Relaxed structures from a DFT study of HexSH adsorbed on bare Ru(0001)

They can include metastable forms and reference structures, such as a clean host or a free molecule. Learned potentials proposed many of the starting structures, and made any amorphous part.

A slab (C6H14Ru64S), relaxed in r2SCAN+rVV10 with the first 32 atoms held:
85
Lattice="10.788 0 0 -5.394 9.3427 0 0 0 30" pbc="T T F"
Ru 0 1.557 5
Ru 2.697 1.557 5
Ru 5.394 1.557 5
Ru 8.091 1.557 5
Ru -1.349 3.893 5
Ru 1.349 3.893 5
Ru 4.045 3.893 5
Ru 6.743 3.893 5
Ru -2.697 6.229 5
Ru 0 6.229 5
Ru 2.697 6.229 5
Ru 5.394 6.229 5
Ru -4.045 8.564 5
Ru -1.349 8.564 5
Ru 1.349 8.564 5
Ru 4.045 8.564 5
Ru 1.349 0.779 7.126
Ru 4.045 0.779 7.126
Ru 6.743 0.779 7.126
Ru 9.44 0.779 7.126
Ru 0 3.114 7.126
Ru 2.697 3.114 7.126
Ru 5.394 3.114 7.126
Ru 8.091 3.114 7.126
Ru -1.349 5.45 7.126
Ru 1.349 5.45 7.126
Ru 4.045 5.45 7.126
Ru 6.743 5.45 7.126
Ru -2.697 7.786 7.126
Ru 0 7.786 7.126
Ru 2.697 7.786 7.126
Ru 5.394 7.786 7.126
Ru 8.099 1.547 9.243
Ru 0.009 1.551 9.242
Ru 2.702 1.554 9.248
Ru -1.341 3.893 9.234
Ru 1.364 3.9 9.238
Ru 4.055 3.886 9.25
Ru -2.685 6.222 9.248
Ru 0.011 6.221 9.242
Ru -4.042 8.561 9.247
Ru -1.337 8.558 9.248
Ru 1.359 8.56 9.245
Ru 4.049 8.552 9.248
Ru 5.407 1.55 9.251
Ru 6.748 3.888 9.251
Ru 2.705 6.226 9.256
Ru 5.404 6.226 9.25
Ru 1.399 0.744 11.291
Ru 4.053 0.774 11.295
Ru 6.729 0.777 11.298
Ru 0.01 3.117 11.337
Ru 2.716 3.114 11.293
Ru 5.398 3.107 11.298
Ru 8.05 3.138 11.279
Ru 4.056 5.445 11.298
Ru 6.751 5.448 11.298
Ru -1.351 5.461 11.294
Ru 1.352 5.461 11.292
Ru -2.693 7.783 11.294
Ru 0.002 7.782 11.299
Ru 2.692 7.773 11.304
Ru 5.406 7.768 11.293
Ru 9.456 0.76 11.366
S -0.688 2.014 13.233
H 2.119 2.875 13.825
H 9.179 2.634 14.021
H 2.957 7.669 13.982
H 2.53 5.197 14.063
H 1.024 0.745 14.275
H 0.165 4.407 14.294
H 0.628 6.79 14.288
C 0.533 1.672 14.585
C 1.526 2.808 14.752
C 2.423 7.774 14.938
C 1.972 5.284 15.009
H 1.977 8.771 14.951
C 0.926 4.175 15.051
C 1.374 6.683 15.087
H -0.065 1.481 15.479
H 2.235 2.516 15.537
H 3.176 7.719 15.73
H 2.711 5.142 15.808
H 0.414 4.167 16.021
H 0.832 6.806 16.032

A slab (C6H14Ru64S), relaxed in r2SCAN+rVV10 with the first 32 atoms held:
85
Lattice="10.788 0 0 -5.394 9.3427 0 0 0 30" pbc="T T F"
Ru 0 1.557 5
Ru 2.697 1.557 5
Ru 5.394 1.557 5
Ru 8.091 1.557 5
Ru -1.349 3.893 5
Ru 1.349 3.893 5
Ru 4.045 3.893 5
Ru 6.743 3.893 5
Ru -2.697 6.229 5
Ru 0 6.229 5
Ru 2.697 6.229 5
Ru 5.394 6.229 5
Ru -4.045 8.564 5
Ru -1.349 8.564 5
Ru 1.349 8.564 5
Ru 4.045 8.564 5
Ru 1.349 0.779 7.126
Ru 4.045 0.779 7.126
Ru 6.743 0.779 7.126
Ru 9.44 0.779 7.126
Ru 0 3.114 7.126
Ru 2.697 3.114 7.126
Ru 5.394 3.114 7.126
Ru 8.091 3.114 7.126
Ru -1.349 5.45 7.126
Ru 1.349 5.45 7.126
Ru 4.045 5.45 7.126
Ru 6.743 5.45 7.126
Ru -2.697 7.786 7.126
Ru 0 7.786 7.126
Ru 2.697 7.786 7.126
Ru 5.394 7.786 7.126
Ru 0.008 1.552 9.243
Ru 2.715 1.555 9.243
Ru 8.091 1.552 9.24
Ru -1.34 3.882 9.247
Ru 1.359 3.884 9.246
Ru 4.052 3.889 9.248
Ru 6.753 3.889 9.25
Ru -2.689 6.225 9.247
Ru 0.01 6.226 9.246
Ru 2.707 6.227 9.249
Ru 5.403 6.22 9.248
Ru -4.034 8.558 9.237
Ru -1.34 8.56 9.242
Ru 1.36 8.559 9.244
Ru 4.051 8.56 9.239
Ru 5.403 1.55 9.255
Ru 4.064 0.769 11.294
Ru 6.735 0.77 11.295
Ru 2.707 3.122 11.292
Ru 5.402 3.105 11.297
Ru 8.085 3.121 11.293
Ru 0.007 3.172 11.296
Ru -1.346 5.447 11.294
Ru 1.348 5.451 11.291
Ru 4.048 5.454 11.301
Ru 6.76 5.452 11.295
Ru 5.4 7.73 11.276
Ru -2.684 7.77 11.292
Ru 0.004 7.787 11.299
Ru 2.691 7.773 11.296
Ru 1.367 0.782 11.353
Ru 9.434 0.786 11.362
S 0.01 0.722 13.219
H 4.13 5.427 13.819
H 4.747 2.965 13.987
H 2.377 3.601 14.014
H 5.393 8.979 14.044
H 0.178 2.913 14.085
H 2.741 1.198 14.393
H 5.734 5.181 14.514
C 0.003 1.955 14.585
C 4.669 5.005 14.683
C 4.349 3.53 14.846
H -1.018 1.95 14.972
C 2.851 3.278 14.956
C 2.494 1.828 15.257
H 4.352 5.58 15.559
C 1.032 1.633 15.657
H 4.859 3.13 15.73
H 2.434 3.928 15.737
H 0.87 0.606 16.005
H 3.118 1.471 16.083
H 0.807 2.278 16.515

A slab (C6H14Ru64S), relaxed in r2SCAN+rVV10 with the first 32 atoms held:
85
Lattice="10.788 0 0 -5.394 9.3427 0 0 0 30" pbc="T T F"
Ru 0 1.557 5
Ru 2.697 1.557 5
Ru 5.394 1.557 5
Ru 8.091 1.557 5
Ru -1.349 3.893 5
Ru 1.349 3.893 5
Ru 4.045 3.893 5
Ru 6.743 3.893 5
Ru -2.697 6.229 5
Ru 0 6.229 5
Ru 2.697 6.229 5
Ru 5.394 6.229 5
Ru -4.045 8.564 5
Ru -1.349 8.564 5
Ru 1.349 8.564 5
Ru 4.045 8.564 5
Ru 1.349 0.779 7.126
Ru 4.045 0.779 7.126
Ru 6.743 0.779 7.126
Ru 9.44 0.779 7.126
Ru 0 3.114 7.126
Ru 2.697 3.114 7.126
Ru 5.394 3.114 7.126
Ru 8.091 3.114 7.126
Ru -1.349 5.45 7.126
Ru 1.349 5.45 7.126
Ru 4.045 5.45 7.126
Ru 6.743 5.45 7.126
Ru -2.697 7.786 7.126
Ru 0 7.786 7.126
Ru 2.697 7.786 7.126
Ru 5.394 7.786 7.126
Ru 0.011 1.548 9.245
Ru 8.099 1.548 9.247
Ru 2.705 1.553 9.25
Ru 5.404 1.554 9.249
Ru -1.338 3.89 9.245
Ru 1.357 3.891 9.248
Ru 6.75 3.89 9.246
Ru -2.687 6.225 9.242
Ru 0.011 6.223 9.245
Ru 2.703 6.224 9.241
Ru 5.403 6.224 9.241
Ru -4.027 8.56 9.242
Ru 1.349 8.558 9.241
Ru 4.052 8.559 9.24
Ru 4.054 3.885 9.252
Ru -1.339 8.557 9.254
Ru 1.366 0.78 11.293
Ru 4.057 0.771 11.294
Ru 6.734 0.787 11.291
Ru 9.444 0.84 11.291
Ru -0.007 3.113 11.288
Ru 2.702 3.114 11.302
Ru 5.406 3.117 11.298
Ru 8.093 3.114 11.293
Ru -1.347 5.45 11.297
Ru 1.344 5.44 11.3
Ru 4.052 5.396 11.28
Ru 6.754 5.436 11.293
Ru -2.675 7.775 11.293
Ru -0.009 7.78 11.296
Ru 2.69 7.793 11.365
Ru 5.412 7.793 11.354
S 4.061 7.838 13.219
H 2.386 2.785 13.683
H 1.247 0.396 13.83
H 9.257 0.743 13.94
H 0.983 4.84 14.095
H 4.099 6.813 14.119
H -0.021 2.479 14.206
C 4.006 9.156 14.504
H 2.659 5.081 14.592
C 1.997 3.021 14.694
C 1.75 4.514 14.808
C 1.007 0.687 14.868
C 0.747 2.188 14.94
H 3.086 8.956 15.058
H 1.904 0.45 15.448
H 2.792 2.71 15.382
C 5.246 9.175 15.389
H 5.586 8.146 15.554
H 1.406 4.785 15.811
H 0.339 2.441 15.927
H 10.34 0.21 16.373

A slab (C6H14Ru64S), relaxed in r2SCAN+rVV10 with the first 32 atoms held:
85
Lattice="10.788 0 0 -5.394 9.3427 0 0 0 30" pbc="T T F"
Ru 0 1.557 5
Ru 2.697 1.557 5
Ru 5.394 1.557 5
Ru 8.091 1.557 5
Ru -1.349 3.893 5
Ru 1.349 3.893 5
Ru 4.045 3.893 5
Ru 6.743 3.893 5
Ru -2.697 6.229 5
Ru 0 6.229 5
Ru 2.697 6.229 5
Ru 5.394 6.229 5
Ru -4.045 8.564 5
Ru -1.349 8.564 5
Ru 1.349 8.564 5
Ru 4.045 8.564 5
Ru 1.349 0.779 7.126
Ru 4.045 0.779 7.126
Ru 6.743 0.779 7.126
Ru 9.44 0.779 7.126
Ru 0 3.114 7.126
Ru 2.697 3.114 7.126
Ru 5.394 3.114 7.126
Ru 8.091 3.114 7.126
Ru -1.349 5.45 7.126
Ru 1.349 5.45 7.126
Ru 4.045 5.45 7.126
Ru 6.743 5.45 7.126
Ru -2.697 7.786 7.126
Ru 0 7.786 7.126
Ru 2.697 7.786 7.126
Ru 5.394 7.786 7.126
Ru -0.001 1.552 9.239
Ru 2.706 1.552 9.241
Ru 5.411 1.555 9.242
Ru -1.336 3.89 9.249
Ru 1.358 3.884 9.245
Ru 4.056 3.883 9.248
Ru 6.749 3.892 9.247
Ru -2.69 6.22 9.247
Ru 0.009 6.226 9.245
Ru 2.708 6.227 9.246
Ru 5.405 6.226 9.248
Ru -4.039 8.561 9.246
Ru -1.339 8.559 9.238
Ru 1.36 8.558 9.245
Ru 4.054 8.561 9.245
Ru 8.102 1.55 9.255
Ru 6.763 0.771 11.294
Ru 9.427 0.781 11.294
Ru -0.003 3.121 11.292
Ru 5.414 3.12 11.292
Ru 8.095 3.113 11.297
Ru 2.701 3.171 11.289
Ru 1.352 5.449 11.293
Ru 4.043 5.441 11.296
Ru 6.757 5.443 11.291
Ru -1.34 5.452 11.297
Ru -2.687 7.723 11.283
Ru 0.014 7.771 11.292
Ru 2.689 7.789 11.295
Ru 5.391 7.777 11.31
Ru 1.344 0.797 11.353
Ru 4.064 0.785 11.359
S 2.703 0.778 13.219
H 5.613 7.749 13.582
H 4.823 5.246 13.826
H -2.915 7.913 14.018
H 2.71 1.846 14.066
H 4.029 8.093 14.259
H 0.075 0.701 14.471
C 5.076 7.937 14.541
C -2.71 8.85 14.551
H 3.368 5.74 14.697
C 4.429 5.507 14.819
H -1.69 8.804 14.935
C -5.184 9.217 15.177
H 4.518 4.613 15.441
C 5.193 6.686 15.402
H 6.246 6.41 15.525
C -3.727 9.16 15.637
H 10.379 0.112 16.048
H 1.934 0.767 16.113
H 4.815 6.914 16.407
H -3.608 8.395 16.412

A slab (C6H14Ru64S), relaxed in r2SCAN+rVV10 with the first 32 atoms held:
85
Lattice="10.788 0 0 -5.394 9.3427 0 0 0 30" pbc="T T F"
Ru 0 1.557 5
Ru 2.697 1.557 5
Ru 5.394 1.557 5
Ru 8.091 1.557 5
Ru -1.349 3.893 5
Ru 1.349 3.893 5
Ru 4.045 3.893 5
Ru 6.743 3.893 5
Ru -2.697 6.229 5
Ru 0 6.229 5
Ru 2.697 6.229 5
Ru 5.394 6.229 5
Ru -4.045 8.564 5
Ru -1.349 8.564 5
Ru 1.349 8.564 5
Ru 4.045 8.564 5
Ru 1.349 0.779 7.126
Ru 4.045 0.779 7.126
Ru 6.743 0.779 7.126
Ru 9.44 0.779 7.126
Ru 0 3.114 7.126
Ru 2.697 3.114 7.126
Ru 5.394 3.114 7.126
Ru 8.091 3.114 7.126
Ru -1.349 5.45 7.126
Ru 1.349 5.45 7.126
Ru 4.045 5.45 7.126
Ru 6.743 5.45 7.126
Ru -2.697 7.786 7.126
Ru 0 7.786 7.126
Ru 2.697 7.786 7.126
Ru 5.394 7.786 7.126
Ru 2.704 1.556 9.246
Ru 5.406 1.554 9.248
Ru -1.34 3.884 9.244
Ru 1.358 3.888 9.242
Ru 4.053 3.889 9.249
Ru 6.753 3.884 9.248
Ru 0.006 6.224 9.25
Ru 2.706 6.223 9.244
Ru 5.399 6.222 9.247
Ru -4.041 8.561 9.212
Ru 1.36 8.56 9.242
Ru 4.051 8.554 9.247
Ru 0.013 1.556 9.253
Ru 8.091 1.559 9.252
Ru -2.685 6.227 9.261
Ru -1.341 8.556 9.257
Ru 1.355 0.843 11.344
Ru 4.091 0.813 11.29
Ru 6.74 0.768 11.294
Ru 9.41 0.797 11.286
Ru 0.007 3.118 11.289
Ru 2.702 3.12 11.295
Ru 5.394 3.112 11.292
Ru 8.097 3.109 11.291
Ru -1.328 5.416 11.314
Ru 1.367 5.441 11.297
Ru 4.041 5.442 11.295
Ru 6.732 5.397 11.298
Ru 5.341 7.749 11.333
Ru 0.035 7.793 11.311
Ru 2.692 7.779 11.293
Ru -2.667 7.773 11.379
H -1.348 7.032 12.378
S -4.112 8.582 12.975
H -1.456 4.765 13.678
H 7.085 5.766 13.722
H 0.534 6.052 14.495
H 0.776 4.315 14.665
H -1.793 7.014 14.714
C -1.301 4.939 14.762
C 7.149 5.901 14.817
C -4.169 8.422 14.804
H 5.201 6.82 14.861
C 0.179 5.159 15.019
H -4.891 9.176 15.122
H -1.645 4.014 15.24
H 6.783 4.96 15.24
C -2.178 6.105 15.19
C 6.208 7.024 15.24
H -3.175 8.71 15.152
H 0.381 5.295 16.085
H -2.087 6.261 16.274
H 6.136 7.049 16.335

A slab (C6H14Ru64S), relaxed in rev-vdW-DF2 with the first 32 atoms held:
85
Lattice="10.8452 0 0 -5.4226 9.3922 0 0 0 30.159" pbc="T T F"
Ru 0 1.565 5.027
Ru 2.711 1.565 5.027
Ru 5.423 1.565 5.027
Ru 8.134 1.565 5.027
Ru -1.356 3.914 5.027
Ru 1.356 3.914 5.027
Ru 4.066 3.914 5.027
Ru 6.779 3.914 5.027
Ru -2.711 6.262 5.027
Ru 0 6.262 5.027
Ru 2.711 6.262 5.027
Ru 5.423 6.262 5.027
Ru -4.066 8.609 5.027
Ru -1.356 8.609 5.027
Ru 1.356 8.609 5.027
Ru 4.066 8.609 5.027
Ru 1.356 0.783 7.164
Ru 4.066 0.783 7.164
Ru 6.779 0.783 7.164
Ru 9.49 0.783 7.164
Ru 0 3.131 7.164
Ru 2.711 3.131 7.164
Ru 5.423 3.131 7.164
Ru 8.134 3.131 7.164
Ru -1.356 5.479 7.164
Ru 1.356 5.479 7.164
Ru 4.066 5.479 7.164
Ru 6.779 5.479 7.164
Ru -2.711 7.827 7.164
Ru 0 7.827 7.164
Ru 2.711 7.827 7.164
Ru 5.423 7.827 7.164
Ru 0.008 1.56 9.29
Ru 2.714 1.564 9.295
Ru 5.434 1.559 9.298
Ru 8.139 1.557 9.291
Ru -1.35 3.915 9.283
Ru 1.369 3.92 9.287
Ru 4.073 3.907 9.296
Ru 6.783 3.909 9.298
Ru -2.701 6.256 9.296
Ru 0.008 6.256 9.289
Ru 2.717 6.26 9.303
Ru 5.431 6.261 9.297
Ru -4.065 8.608 9.294
Ru -1.347 8.605 9.295
Ru 1.364 8.607 9.292
Ru 4.069 8.598 9.296
Ru 8.09 3.156 11.339
Ru 1.406 0.75 11.353
Ru 4.071 0.78 11.357
Ru 6.765 0.78 11.36
Ru 9.503 0.763 11.422
Ru 0.008 3.135 11.396
Ru 2.729 3.131 11.355
Ru 5.424 3.124 11.359
Ru -1.359 5.491 11.357
Ru 1.359 5.491 11.354
Ru 4.074 5.476 11.359
Ru 6.786 5.478 11.358
Ru -2.709 7.826 11.356
Ru 0.002 7.824 11.361
Ru 2.704 7.815 11.362
Ru 5.432 7.811 11.356
S -0.71 2.028 13.305
H 2.071 2.952 13.944
H 9.19 2.653 14.081
H 2.42 5.31 14.223
H 2.805 7.826 14.268
H 1.018 0.779 14.38
H 0.071 4.445 14.411
H 0.488 6.871 14.491
C 0.502 1.702 14.688
C 1.468 2.862 14.873
C 0.831 4.216 15.181
C 1.854 5.353 15.176
C 2.26 7.861 15.229
C 1.227 6.74 15.305
H 1.79 8.853 15.302
H -0.117 1.497 15.575
H 2.182 2.579 15.667
H 2.599 5.198 15.979
H 3.008 7.772 16.034
H 0.3 4.18 16.15
H 0.66 6.809 16.25

A slab (C6H14Ru64S), relaxed in vdW-DF2 with the first 32 atoms held:
85
Lattice="11.1785 0 0 -5.5893 9.6809 0 0 0 31.086" pbc="T T F"
Ru 0 1.613 5.181
Ru 2.795 1.613 5.181
Ru 5.589 1.613 5.181
Ru 8.384 1.613 5.181
Ru -1.398 4.034 5.181
Ru 1.398 4.034 5.181
Ru 4.191 4.034 5.181
Ru 6.987 4.034 5.181
Ru -2.795 6.455 5.181
Ru 0 6.455 5.181
Ru 2.795 6.455 5.181
Ru 5.589 6.455 5.181
Ru -4.191 8.874 5.181
Ru -1.398 8.874 5.181
Ru 1.398 8.874 5.181
Ru 4.191 8.874 5.181
Ru 1.398 0.807 7.384
Ru 4.191 0.807 7.384
Ru 6.987 0.807 7.384
Ru 9.782 0.807 7.384
Ru 0 3.227 7.384
Ru 2.795 3.227 7.384
Ru 5.589 3.227 7.384
Ru 8.384 3.227 7.384
Ru -1.398 5.647 7.384
Ru 1.398 5.647 7.384
Ru 4.191 5.647 7.384
Ru 6.987 5.647 7.384
Ru -2.795 8.068 7.384
Ru 0 8.068 7.384
Ru 2.795 8.068 7.384
Ru 5.589 8.068 7.384
Ru 0.009 1.608 9.58
Ru 2.799 1.612 9.576
Ru 5.601 1.607 9.582
Ru 8.391 1.605 9.579
Ru -1.39 4.034 9.572
Ru 1.406 4.039 9.579
Ru 4.197 4.027 9.58
Ru 6.988 4.031 9.579
Ru -2.784 6.447 9.581
Ru 0.007 6.448 9.573
Ru 2.8 6.452 9.588
Ru 5.596 6.455 9.581
Ru -4.189 8.87 9.577
Ru -1.388 8.869 9.58
Ru 1.406 8.872 9.577
Ru 4.193 8.869 9.592
Ru 1.46 0.763 11.691
Ru 4.197 0.805 11.702
Ru 6.975 0.804 11.707
Ru 2.814 3.226 11.697
Ru 5.591 3.219 11.704
Ru 8.327 3.26 11.678
Ru 4.197 5.644 11.705
Ru 6.995 5.646 11.703
Ru -1.401 5.658 11.702
Ru 1.402 5.662 11.7
Ru -2.791 8.064 11.702
Ru 0.003 8.063 11.708
Ru 2.785 8.052 11.709
Ru 5.599 8.052 11.702
Ru 9.797 0.783 11.771
Ru 0.013 3.224 11.757
S -0.699 2.124 13.81
H 9.557 2.805 14.548
H 2.166 2.974 14.508
H 2.678 5.343 14.863
H 0.988 0.853 14.975
H 0.263 4.598 14.968
H 3.186 7.869 14.956
H 0.821 7.018 15.112
C 0.521 1.801 15.244
C 1.557 2.918 15.42
C 0.989 4.316 15.739
C 2.087 5.4 15.787
C 1.529 6.831 15.929
C 2.63 7.908 15.899
H 2.206 8.912 15.991
H -0.114 1.659 16.12
H 2.237 2.599 16.22
H 2.781 5.19 16.612
H 0.444 4.29 16.692
H 3.346 7.765 16.714
H 0.957 6.912 16.861

A slab (C6H14Ru64S), relaxed in rev-vdW-DF2 with the first 32 atoms held:
85
Lattice="10.8452 0 0 -5.4226 9.3922 0 0 0 30.159" pbc="T T F"
Ru 0 1.565 5.027
Ru 2.711 1.565 5.027
Ru 5.423 1.565 5.027
Ru 8.134 1.565 5.027
Ru -1.356 3.914 5.027
Ru 1.356 3.914 5.027
Ru 4.066 3.914 5.027
Ru 6.779 3.914 5.027
Ru -2.711 6.262 5.027
Ru 0 6.262 5.027
Ru 2.711 6.262 5.027
Ru 5.423 6.262 5.027
Ru -4.066 8.609 5.027
Ru -1.356 8.609 5.027
Ru 1.356 8.609 5.027
Ru 4.066 8.609 5.027
Ru 1.356 0.783 7.164
Ru 4.066 0.783 7.164
Ru 6.779 0.783 7.164
Ru 9.49 0.783 7.164
Ru 0 3.131 7.164
Ru 2.711 3.131 7.164
Ru 5.423 3.131 7.164
Ru 8.134 3.131 7.164
Ru -1.356 5.479 7.164
Ru 1.356 5.479 7.164
Ru 4.066 5.479 7.164
Ru 6.779 5.479 7.164
Ru -2.711 7.827 7.164
Ru 0 7.827 7.164
Ru 2.711 7.827 7.164
Ru 5.423 7.827 7.164
Ru 0.005 1.557 9.299
Ru 2.72 1.563 9.268
Ru 5.432 1.561 9.298
Ru 8.138 1.564 9.291
Ru -1.353 3.913 9.293
Ru 1.367 3.909 9.299
Ru 4.071 3.914 9.298
Ru 6.79 3.912 9.303
Ru -2.702 6.254 9.296
Ru 0.007 6.256 9.298
Ru 2.72 6.258 9.292
Ru 5.427 6.255 9.294
Ru -4.069 8.607 9.299
Ru -1.348 8.606 9.297
Ru 1.361 8.605 9.29
Ru 4.075 8.605 9.296
Ru 5.466 3.148 11.35
Ru 4.125 0.748 11.392
Ru 1.333 0.767 11.429
Ru 6.79 0.775 11.352
Ru 9.465 0.788 11.373
Ru 8.147 3.117 11.354
Ru -0.035 3.163 11.351
Ru 2.717 3.191 11.406
Ru -1.338 5.479 11.352
Ru 1.357 5.485 11.355
Ru 4.066 5.489 11.356
Ru 6.781 5.483 11.36
Ru -2.696 7.782 11.354
Ru 0.011 7.817 11.354
Ru 2.704 7.821 11.358
Ru 5.405 7.8 11.37
H 5.417 9.391 12.449
S 2.768 1.561 13.052
H 7.055 5.667 13.717
H -3.071 8.133 13.813
H 4.748 4.953 14.483
H 5.479 7.425 14.487
H 0.638 0.434 14.698
H 5.965 3.69 14.774
C 6.759 5.721 14.796
C 2.594 1.307 14.892
C -3.385 8.183 14.881
C 5.654 4.707 15.062
C 6.354 7.156 15.112
C 1.587 0.212 15.217
H 3.611 1.081 15.244
H 2.282 2.29 15.274
H 7.677 5.449 15.348
H -2.484 7.921 15.467
H 5.379 4.693 16.13
H 6.008 7.217 16.162
H 1.369 0.278 16.299

A slab (C6H14Ru64S), relaxed in vdW-DF2 with the first 32 atoms held:
85
Lattice="11.1785 0 0 -5.5893 9.6809 0 0 0 31.086" pbc="T T F"
Ru 0 1.613 5.181
Ru 2.795 1.613 5.181
Ru 5.589 1.613 5.181
Ru 8.384 1.613 5.181
Ru -1.398 4.034 5.181
Ru 1.398 4.034 5.181
Ru 4.191 4.034 5.181
Ru 6.987 4.034 5.181
Ru -2.795 6.455 5.181
Ru 0 6.455 5.181
Ru 2.795 6.455 5.181
Ru 5.589 6.455 5.181
Ru -4.191 8.874 5.181
Ru -1.398 8.874 5.181
Ru 1.398 8.874 5.181
Ru 4.191 8.874 5.181
Ru 1.398 0.807 7.384
Ru 4.191 0.807 7.384
Ru 6.987 0.807 7.384
Ru 9.782 0.807 7.384
Ru 0 3.227 7.384
Ru 2.795 3.227 7.384
Ru 5.589 3.227 7.384
Ru 8.384 3.227 7.384
Ru -1.398 5.647 7.384
Ru 1.398 5.647 7.384
Ru 4.191 5.647 7.384
Ru 6.987 5.647 7.384
Ru -2.795 8.068 7.384
Ru 0 8.068 7.384
Ru 2.795 8.068 7.384
Ru 5.589 8.068 7.384
Ru 0.006 1.602 9.59
Ru 2.805 1.611 9.551
Ru 5.597 1.606 9.588
Ru 8.389 1.611 9.575
Ru -1.396 4.034 9.576
Ru 1.411 4.03 9.586
Ru 4.192 4.034 9.587
Ru 6.999 4.032 9.585
Ru -2.787 6.445 9.577
Ru 0.007 6.448 9.583
Ru 5.594 6.447 9.577
Ru 2.801 6.451 9.576
Ru -4.196 8.875 9.588
Ru -1.388 8.874 9.585
Ru 1.403 8.87 9.575
Ru 4.198 8.87 9.581
Ru 6.999 0.796 11.699
Ru 9.752 0.817 11.725
Ru 8.397 3.211 11.7
Ru -0.042 3.265 11.693
Ru 5.642 3.252 11.693
Ru -1.383 5.649 11.698
Ru 1.399 5.651 11.703
Ru 4.193 5.657 11.703
Ru 6.987 5.655 11.698
Ru -2.779 8.007 11.692
Ru 5.579 8.031 11.72
Ru 0.009 8.06 11.7
Ru 2.783 8.06 11.704
Ru 1.372 0.789 11.787
Ru 4.26 0.764 11.751
Ru 2.798 3.298 11.759
H 5.58 9.679 12.782
S 2.848 1.613 13.472
H -3.209 8.465 14.513
H 7.247 5.998 14.585
H 4.845 5.388 15.073
H 5.619 7.852 15.085
H 0.665 0.597 15.195
C 2.647 1.429 15.371
C -3.581 8.6 15.538
H 5.954 4.13 15.627
C 6.831 6.134 15.593
H 3.646 1.176 15.728
H 2.381 2.434 15.697
C 1.586 0.388 15.75
C 5.647 5.168 15.786
C 6.437 7.612 15.778
H -2.741 8.362 16.202
H 7.638 5.878 16.291
H 1.347 0.545 16.81
H 5.231 5.25 16.795
H 6.036 7.758 16.79
